Relaxed structures from a DFT study of the gas-phase protolysis NiCp2 + N2H4 → Ni(NH2NH)Cp + CpH

They can include metastable forms and fragments. Learned potentials proposed many of the starting structures.

A free molecule (5 C, 8 H, 2 N and 1 Ni atoms, singlet), relaxed in ωB97X-D3(BJ):
16
pbc="F F F"
Ni -0.145 0.443 -0.197
C -0.731 -1.561 0.233
H -1.759 -1.924 0.235
C 0.163 -1.598 -0.869
H -0.058 -1.958 -1.873
C 1.366 -0.972 -0.44
H 2.249 -0.797 -1.056
C 1.266 -0.692 0.972
H 2.051 -0.257 1.592
C -0.03 -1.049 1.384
H -0.446 -0.941 2.385
N 0.095 2.123 -0.926
H 0.592 2.712 -0.258
N -1.214 1.958 -0.416
H -1.916 1.986 -1.146
H -1.483 2.526 0.38

A free molecule (5 C, 8 H, 2 N and 1 Ni atoms, triplet), relaxed in ωB97X-D3(BJ):
16
pbc="F F F"
Ni 0.39 0.152 0.12
C -1.022 -0.925 -1.117
H -0.754 -1.314 -2.099
C -0.88 -1.611 0.123
H -0.497 -2.623 0.256
C -1.342 -0.745 1.158
H -1.349 -0.971 2.225
C -1.759 0.474 0.562
H -2.139 1.348 1.089
C -1.555 0.368 -0.846
H -1.774 1.138 -1.585
N 1.829 1.042 0.718
H 2.342 1.728 1.253
N 2.484 0.592 -0.468
H 3.292 0.005 -0.283
H 2.735 1.34 -1.107

The reactants' complex (10 C, 14 H, 2 N and 1 Ni atoms, triplet), relaxed in ωB97X-D3(BJ):
27
pbc="F F F"
Ni -0.798 0.506 -0.107
C -2.136 -1.168 -0.593
H -2.645 -1.261 -1.552
C -0.847 -1.684 -0.274
H -0.202 -2.247 -0.948
C -0.548 -1.331 1.074
H 0.375 -1.57 1.607
C -1.654 -0.595 1.586
H -1.729 -0.17 2.587
C -2.635 -0.496 0.559
H -3.593 0.018 0.635
C 0.701 1.473 -1.391
H 1.383 0.926 -2.043
C -0.592 1.953 -1.746
H -1.08 1.828 -2.713
C -1.141 2.614 -0.611
H -2.125 3.08 -0.555
C -0.188 2.541 0.445
H -0.315 2.941 1.451
C 0.951 1.837 -0.037
H 1.852 1.6 0.529
N 2.826 -2.093 1.034
H 2.653 -3.046 0.731
H 3.745 -2.059 1.457
N 2.804 -1.168 -0.05
H 3.084 -1.6 -0.925
H 1.855 -0.829 -0.152
